Relaxed structures from a DFT study of the Σ25 (534)[11-2] symmetric tilt grain boundary in CsCl-type RhAl

They can include metastable forms and reference structures, such as a clean host or a free molecule. Learned potentials proposed many of the starting structures, and made any amorphous part.

One form of the boundary (116 Al and 116 Rh atoms), relaxed in r2SCAN:
232
Lattice="9.7279 -8.5983 0 4.8639 8.5983 0 0 0 25.2072" pbc="T T T"
Rh 6.756 -1.102 0.101
Al 1.894 3.188 0.077
Al 9.181 3.197 0.094
Rh 4.322 7.498 0.081
Rh 10.401 -3.171 0.532
Al 12.835 1.127 0.545
Rh 7.968 5.428 0.537
Al 5.55 1.127 0.561
Rh 6.761 -5.233 0.868
Al 1.889 -0.934 0.913
Al 9.183 -0.918 0.901
Rh 4.33 3.362 0.909
Rh 10.395 -7.299 1.335
Rh 7.969 1.3 1.348
Al 5.525 -2.992 1.394
Al 12.83 -2.995 1.364
Al 9.19 -5.073 1.804
Rh 4.323 -0.769 1.805
Rh 11.606 -0.751 1.775
Al 6.776 3.528 1.829
Rh 7.976 -2.819 2.139
Rh 5.543 5.772 2.144
Al 3.121 1.461 2.16
Al 10.409 1.487 2.16
Rh 11.604 -4.922 2.605
Al 14.028 -0.594 2.647
Rh 9.194 3.688 2.616
Al 6.718 -0.604 2.693
Rh 7.983 -6.968 3.046
Al 3.147 -2.685 3.115
Al 10.398 -2.672 3.074
Rh 5.571 1.628 3.057
Al 6.753 -4.744 3.285
Rh 1.871 -0.409 3.376
Rh 9.186 -0.376 3.385
Al 4.371 3.857 3.376
Rh 12.805 -2.49 3.821
Al 10.369 -6.799 3.941
Rh 5.581 -2.574 3.956
Al 7.992 1.875 4.041
Rh 6.813 4.043 4.346
Rh 9.089 -4.593 4.357
Al 4.332 -0.301 4.41
Al 11.607 -0.285 4.405
Al 8.038 -2.233 4.567
Rh 3.113 1.946 4.619
Al 5.53 6.259 4.61
Rh 10.498 2.036 4.66
Al 11.55 -4.401 5.126
Rh 6.712 -0.066 5.208
Rh 14 -0.127 5.173
Rh 3.009 -2.076 5.51
Rh 10.402 -2.228 5.55
Al 8.093 -6.576 5.7
Al 5.582 2.131 5.658
Rh 4.249 4.364 5.71
Al 6.655 -4.127 5.765
Al 1.817 0.11 5.795
Al 9.157 0.064 5.797
Rh 9.108 4.262 6.259
Al 9.199 -4.171 7.025
Rh 7.876 -1.974 6.974
Rh 4.161 0.218 7.043
Al 10.26 2.293 7.037
Al 2.994 2.489 6.982
Al 6.608 4.421 7.006
Rh 5.418 6.65 7.02
Al 12.622 -2.263 7.069
Al 5.316 -2.085 7.144
Rh 11.472 0.113 7.058
Rh 10.215 -6.582 7.513
Rh 7.749 1.976 7.549
Rh 6.632 -4.407 8.163
Al 1.784 -0.139 8.264
Al 9.059 -0.149 8.274
Rh 4.182 4.256 8.313
Rh 3.036 -2.366 8.44
Al 7.847 -6.669 8.47
Rh 10.333 -2.342 8.497
Al 5.4 1.963 8.47
Al 11.452 -4.568 8.844
Al 9.013 3.997 8.793
Rh 6.568 -0.312 8.901
Rh 13.875 -0.301 8.926
Al 7.85 -2.511 9.374
Rh 2.966 1.786 9.37
Rh 10.279 1.765 9.403
Al 5.439 6.1 9.404
Rh 9.061 -4.756 9.699
Al 4.208 -0.474 9.652
Al 11.514 -0.475 9.687
Rh 6.655 3.832 9.73
Al 10.236 -6.997 10.092
Al 7.806 1.6 10.108
Rh 5.407 -2.701 10.176
Rh 12.692 -2.686 10.224
Al 6.625 -4.912 10.63
Rh 1.78 -0.625 10.653
Rh 9.052 -0.615 10.672
Al 4.197 3.675 10.662
Al 7.869 5.73 10.938
Al 10.28 -2.855 10.97
Rh 5.395 1.437 11.011
Rh 12.695 1.453 11.019
Rh 11.47 -5.109 11.43
Al 6.605 -0.799 11.403
Al 13.905 -0.787 11.403
Rh 9.06 3.49 11.428
Rh 7.849 -3.031 11.871
Al 2.975 1.274 11.877
Al 10.267 1.278 11.905
Rh 5.423 5.573 11.873
Al 9.054 -5.261 12.236
Al 6.632 3.326 12.229
Rh 4.188 -0.963 12.258
Rh 11.477 -0.949 12.277
Rh 10.27 -7.498 12.685
Al 5.411 -3.197 12.698
Al 12.698 -3.188 12.681
Rh 7.836 1.102 12.705
Rh 6.624 -5.428 13.14
Al 1.757 -1.127 13.148
Rh 4.191 3.171 13.135
Al 9.042 -1.127 13.164
Rh 10.262 -3.362 13.513
Al 5.409 0.918 13.505
Al 12.703 0.934 13.516
Rh 7.83 5.233 13.471
Rh 4.197 7.299 13.938
Rh 6.623 -1.3 13.952
Al 1.762 2.995 13.968
Al 9.067 2.992 13.997
Al 7.815 -3.528 14.432
Rh 2.986 0.751 14.379
Rh 10.269 0.769 14.409
Al 5.402 5.073 14.407
Rh 9.049 -5.772 14.748
Rh 6.616 2.819 14.743
Al 4.183 -1.487 14.764
Al 11.471 -1.461 14.763
Rh 5.398 -3.688 15.219
Rh 2.988 4.922 15.209
Al 0.563 0.594 15.251
Al 7.874 0.604 15.296
Rh 6.609 6.968 15.649
Rh 9.021 -1.628 15.661
Al 4.193 2.672 15.678
Al 11.445 2.685 15.719
Al 7.838 4.744 15.888
Al 10.221 -3.857 15.98
Rh 5.406 0.376 15.988
Rh 12.72 0.409 15.98
Rh 1.787 2.49 16.424
Al 4.223 6.799 16.545
Al 6.6 -1.875 16.645
Rh 9.011 2.574 16.56
Rh 7.778 -4.043 16.95
Al 2.985 0.285 17.009
Al 10.26 0.301 17.014
Rh 5.503 4.593 16.961
Al 9.061 -6.259 17.214
Rh 11.478 -1.946 17.223
Al 6.554 2.233 17.17
Rh 4.094 -2.036 17.264
Al 3.042 4.401 17.729
Rh 0.592 0.127 17.777
Rh 7.879 0.066 17.812
Rh 11.583 2.076 18.114
Rh 4.19 2.228 18.154
Rh 10.343 -4.364 18.314
Al 9.01 -2.131 18.262
Al 6.498 6.576 18.304
Al 5.435 -0.064 18.401
Al 12.775 -0.11 18.399
Al 7.937 4.127 18.368
Rh 5.484 -4.262 18.863
Rh 9.174 -6.65 19.623
Al 7.984 -4.421 19.61
Al 11.598 -2.489 19.585
Al 4.332 -2.293 19.64
Rh 10.431 -0.218 19.647
Rh 6.715 1.974 19.577
Al 5.393 4.171 19.629
Rh 3.12 -0.113 19.661
Al 9.276 2.085 19.748
Al 1.97 2.263 19.672
Rh 4.377 6.582 20.117
Rh 6.843 -1.976 20.153
Rh 7.96 4.407 20.767
Rh 10.41 -4.256 20.917
Al 5.533 0.149 20.878
Al 12.808 0.139 20.868
Rh 11.556 2.366 21.044
Al 9.192 -1.963 21.074
Rh 4.258 2.342 21.101
Al 6.745 6.669 21.073
Al 5.578 -3.997 21.396
Al 3.14 4.568 21.447
Rh 0.716 0.301 21.53
Rh 8.023 0.312 21.505
Al 9.153 -6.1 22.008
Rh 4.313 -1.765 22.007
Rh 11.626 -1.786 21.973
Al 6.742 2.511 21.978
Rh 7.937 -3.832 22.334
Al 3.078 0.475 22.291
Al 10.384 0.474 22.255
Rh 5.531 4.756 22.302
Al 6.786 -1.6 22.712
Al 4.356 6.997 22.696
Rh 1.9 2.686 22.828
Rh 9.185 2.701 22.78
Al 7.967 4.912 23.233
Al 10.394 -3.675 23.266
Rh 5.54 0.615 23.276
Rh 12.812 0.625 23.257
Al 6.723 -5.73 23.542
Rh 1.897 -1.453 23.623
Rh 9.196 -1.437 23.614
Al 4.312 2.855 23.574
Rh 5.531 -3.49 24.032
Al 0.687 0.787 24.006
Al 7.987 0.799 24.006
Rh 3.122 5.109 24.034
Rh 9.169 -5.573 24.477
Al 4.324 -1.278 24.509
Al 11.616 -1.274 24.481
Rh 6.743 3.031 24.475
Al 7.96 -3.326 24.833
Al 5.537 5.261 24.84
Rh 3.115 0.949 24.88
Rh 10.404 0.963 24.862

The cleaved cell (58 Al and 58 Rh atoms), relaxed in r2SCAN:
116
Lattice="7.2959 0 0 -2.432 8.5983 0 0 0 38.2627" pbc="T T F"
Al -0.643 2.335 7.118
Rh 1.783 6.537 7.115
Al 3.027 4.443 7.41
Rh 0.508 0.126 7.498
Al -0.627 6.458 7.718
Rh 4.251 2.197 7.893
Al 2.97 8.488 8.092
Rh 0.574 4.179 8.247
Al 1.81 1.974 8.51
Rh 4.275 6.287 8.647
Al 5.445 4.101 8.933
Rh 0.567 8.383 9.049
Al 1.801 6.15 9.458
Rh 6.656 1.834 9.551
Rh 3.019 3.891 9.921
Al -1.852 8.2 9.866
Al 4.222 1.652 10.297
Rh -0.635 5.949 10.331
Al 0.583 3.73 10.706
Rh 3.011 8.043 10.754
Al 4.227 5.8 11.097
Rh 1.788 1.506 11.162
Al 0.576 7.868 11.519
Rh 5.446 3.559 11.581
Al 6.653 1.328 12.014
Rh 1.796 5.626 11.991
Al 3.012 3.389 12.395
Rh -1.859 7.692 12.402
Rh 4.224 1.159 12.845
Al -0.636 5.458 12.82
Al 2.998 7.528 13.25
Rh 0.579 3.233 13.265
Al 1.791 0.989 13.64
Rh 4.217 5.295 13.644
Al 5.448 3.052 14.099
Rh 0.572 7.36 14.069
Rh 6.661 0.812 14.516
Al 1.782 5.131 14.528
Rh 3.003 2.875 14.899
Al -1.87 7.194 14.896
Rh -0.645 4.981 15.346
Al 4.237 0.641 15.401
Al 0.567 2.726 15.808
Rh 2.982 7.026 15.775
Rh 1.793 0.476 16.136
Al 4.2 4.799 16.103
Rh 5.451 2.54 16.571
Al 0.591 6.858 16.69
Rh 1.756 4.647 17.049
Al 6.638 0.349 17.14
Al 2.988 2.381 17.373
Rh -1.882 6.71 17.375
Rh 4.265 0.138 17.936
Al -0.608 4.436 17.9
Rh 0.551 2.249 18.305
Rh 4.248 4.28 18.448
Al 2.934 6.529 18.403
Al -0.608 8.563 18.545
Al 5.492 6.139 19.735
Rh 3.055 1.948 19.765
Al 5.589 2.212 19.769
Al 1.846 4.16 19.751
Rh 4.347 8.438 19.777
Rh 0.718 6.537 20.231
Al 1.851 0.098 21.016
Rh 4.302 4.32 21.043
Rh 0.577 2.311 21.216
Al 3.078 6.61 21.206
Rh 4.347 0.262 21.639
Al -0.534 4.535 21.577
Rh -1.785 6.782 22.112
Al 3.045 2.459 22.158
Al 6.703 0.434 22.423
Rh 1.825 4.716 22.464
Al 0.679 6.951 22.826
Rh 5.51 2.644 22.958
Rh 1.854 0.571 23.403
Al 4.281 4.876 23.4
Al 0.618 2.815 23.717
Rh 3.08 7.107 23.745
Al 4.309 0.742 24.144
Rh -0.572 5.068 24.178
Rh 3.051 2.981 24.627
Al -1.794 7.274 24.626
Rh 6.728 0.906 25.018
Al 1.845 5.218 25.002
Al 5.508 3.139 25.428
Rh 0.643 7.448 25.416
Al 1.858 1.078 25.887
Rh 4.283 5.378 25.863
Rh 0.636 3.317 26.266
Al 3.066 7.614 26.253
Rh 4.289 1.245 26.683
Al -0.578 5.554 26.739
Rh -1.797 7.785 27.111
Al 3.068 3.485 27.165
Rh 1.853 5.729 27.508
Al 6.721 1.417 27.558
Rh 5.503 3.635 27.928
Al 0.635 7.936 27.966
Rh 1.86 1.577 28.347
Al 4.285 5.884 28.399
Rh 3.066 8.117 28.716
Al 0.641 3.835 28.802
Rh -0.591 6.066 29.215
Al 4.287 1.785 29.325
Rh 3.115 3.972 29.616
Al -1.78 8.255 29.754
Rh 6.712 1.863 30.018
Al 1.813 6.174 30.167
Rh 0.662 8.479 30.372
Al 5.509 4.139 30.544
Rh 4.214 6.406 30.766
Al 1.868 2.129 30.855
Al 5.496 0.02 31.148
Rh 0.624 4.224 31.147

The cleaved cell (58 Al and 58 Rh atoms), relaxed in r2SCAN:
116
Lattice="7.2959 0 0 -2.432 8.5983 0 0 0 38.2627" pbc="T T F"
Al 3.967 7.125 6.898
Rh 1.734 2.447 6.973
Al 2.992 0.337 7.224
Al 6.629 2.336 7.598
Rh 1.747 6.686 7.727
Al 2.929 4.401 7.905
Rh 0.529 0.058 8.06
Al -0.686 6.459 8.358
Rh 4.226 2.218 8.491
Al 5.362 0.023 8.83
Rh 0.502 4.29 8.888
Al 1.754 2.042 9.293
Rh 4.196 6.305 9.29
Al 5.406 4.119 9.554
Rh 0.528 8.383 9.763
Al 1.753 6.15 10.123
Rh 6.615 1.859 10.161
Al -1.91 8.221 10.513
Rh 2.992 3.95 10.563
Al 4.182 1.707 10.94
Rh -0.697 5.993 10.978
Al 0.534 3.776 11.342
Rh 2.961 8.062 11.407
Rh 1.746 1.537 11.808
Al 4.181 5.831 11.785
Rh 5.404 3.598 12.235
Al 0.528 7.89 12.231
Al 6.608 1.368 12.648
Rh 1.742 5.664 12.657
Al 2.966 3.43 13.039
Rh -1.907 7.73 13.053
Rh 4.179 1.197 13.486
Al -0.685 5.495 13.478
Rh 0.534 3.267 13.91
Al 2.951 7.565 13.916
Al 1.746 1.028 14.304
Rh 4.169 5.331 14.309
Rh 0.525 7.397 14.743
Al 5.405 3.09 14.752
Rh 6.616 0.849 15.161
Al 1.735 5.165 15.19
Rh 2.958 2.913 15.548
Al -1.916 7.233 15.555
Rh -0.688 5.018 16.003
Al 4.194 0.68 16.057
Rh 2.939 7.064 16.438
Al 0.524 2.765 16.466
Rh 1.748 0.517 16.797
Al 4.158 4.835 16.765
Rh 5.408 2.577 17.219
Al 0.55 6.898 17.364
Rh 1.713 4.69 17.712
Al 6.598 0.393 17.797
Al 2.948 2.426 18.027
Rh 5.375 6.752 18.033
Rh 4.225 0.175 18.592
Al -0.651 4.471 18.555
Rh 0.512 2.293 18.966
Rh 4.215 4.32 19.105
Al 2.903 6.572 19.068
Al 1.783 0.016 19.209
Rh 3.031 1.99 20.418
Al 1.826 4.205 20.41
Al 5.463 6.188 20.392
Rh 4.32 8.488 20.436
Al 5.565 2.262 20.468
Rh 0.701 6.59 20.875
Al 1.835 0.148 21.684
Rh 4.282 4.374 21.701
Rh 0.565 2.361 21.881
Al 3.057 6.666 21.875
Al -0.549 4.589 22.231
Rh 4.329 0.314 22.304
Al 3.028 2.507 22.81
Rh -1.802 6.835 22.767
Al 6.69 0.483 23.084
Rh 1.81 4.77 23.115
Al 0.666 7.004 23.487
Rh 5.499 2.696 23.599
Rh 1.844 0.62 24.075
Al 4.266 4.932 24.057
Al 0.606 2.865 24.381
Rh 3.068 7.162 24.417
Al 4.298 0.795 24.805
Rh -0.583 5.124 24.821
Rh 3.041 3.033 25.265
Al -1.804 7.326 25.284
Rh 6.714 0.958 25.67
Al 1.836 5.269 25.652
Al 5.499 3.194 26.063
Rh 0.642 7.502 26.085
Rh 4.272 5.43 26.517
Al 1.844 1.145 26.588
Rh 0.622 3.373 26.905
Al 3.06 7.673 26.968
Rh 4.282 1.314 27.326
Al -0.579 5.603 27.376
Al 3.053 3.525 27.797
Rh -1.79 7.833 27.759
Al 6.713 1.473 28.211
Rh 1.837 5.757 28.155
Rh 5.498 3.702 28.545
Al 0.642 8.012 28.628
Rh 1.832 1.657 29.045
Al 4.279 5.941 29.034
Rh 3.087 8.188 29.415
Al 0.634 3.85 29.555
Rh -0.538 6.059 29.846
Al 4.24 1.77 29.953
Rh 3.066 4.037 30.195
Al -1.78 8.358 30.379
Rh 6.617 2.025 30.593
Al 1.897 6.298 30.718
Al 5.468 4.255 31.045
Rh 0.646 8.417 30.981
Rh 4.315 6.411 31.365
